Crystal record: IrNiSn4 (R-3m)

This crystal was built from CoNiSn4 (R-3m; itself a constructed crystal) by replacing Co by Ir.

The geometry is from r2SCAN (500 eV cutoff) under symmetry constraints. Values from the hybrid HSE06, PBEsol and the machine-learned potential PET-OMat-S follow a separate relaxation.

Computing times, on virtual CPUs of a shared AMD EPYC server
Method | k-points | One run
r2SCAN | 10×10×10 | 76 s on 1 CPU
PBEsol | 10×10×10 | 54 s on 1 CPU
r2SCAN+rVV10 | 10×10×10 | 71 s on 1 CPU
HSE12s | 8×8×8 | 67 s on 8 CPUs
HSE06 | 8×8×8 | 43 s on 8 CPUs
PET-OMat-S | n/a | under 1 s on 1 CPU
PBEsol+DMFT (w2dynamics) | 8×8×8 | not given
One run is the wall time to compute the 6-atom cell from scratch, at fixed geometry with those k-points, plus any analysis of its bands, orbitals and charges, which differs between methods. DMFT's k-points and times are for primitive cells, which can have fewer atoms, and one run covers its bands and all the iterations of its loop.

The properties listed below are for a state with no moment on Ni. HSE06 tends to make a metal's bands too wide and its moments too large, so a GGA is often nearer to measurement. The density of states is a broadened average over interpolated bands, and can be 20% or more from the value at the Fermi level itself.

The crystal is trigonal (R-3m). Its primitive cell in extended XYZ format, in Å:
6
Lattice="-4.461 0 0 2.2305 -3.8633 0 2.2305 1.2878 7.2442" pbc="T T T"
Ir 0 0 0
Ni 2.23 -1.288 3.622
Sn 0 0 2.751
Sn 0 -2.576 4.493
Sn -2.23 -1.288 0.941
Sn 2.23 -1.288 6.303

Property | r2SCAN | HSE06 | PBEsol | PET-OMat-S
Formation energy (eV/atom) | −0.211 | −0.281 | −0.268 | −0.231
Volume per atom (Å³) | 20.81 | 20.63 | 20.59 | 21.49
Bulk modulus (GPa) | n/a | n/a | 109 | 89
Density of states at E_F (states/eV per atom) | 0.36 | 0.30 | 0.40 | n/a
Shear modulus (GPa) | n/a | n/a | 37 | 29
Debye temperature from elasticity (K) | n/a | n/a | 237 | 213
Highest phonon at Γ (cm⁻¹) | 182 | 183 | 181 | 170

It has no band gap in r2SCAN. It has none in HSE12s or HSE06 either. Dynamical mean-field theory (PBEsol+DMFT in w2dynamics; U = 8.5 eV and J = 0.93 eV on Ni d) describes the paramagnet at 600 K. Such results depend on U and J. The paramagnet is a Fermi liquid. It has a mass enhancement of 1.1 and no large unscreened d moment.

At 0 K, r2SCAN finds no imaginary vibration at the zone centre.